Relaxed structures: bilayer CoI2

The layers stand free in vacuum.

One layer alone (CoI2), relaxed in r2SCAN+rVV10:
3
Lattice="4.0127 0 0 -2.0064 3.4751 0 0 0 25.92" pbc="T T F"
I 2.006 1.158 14.732
Co 0 0 16.28
I 0 2.317 17.829
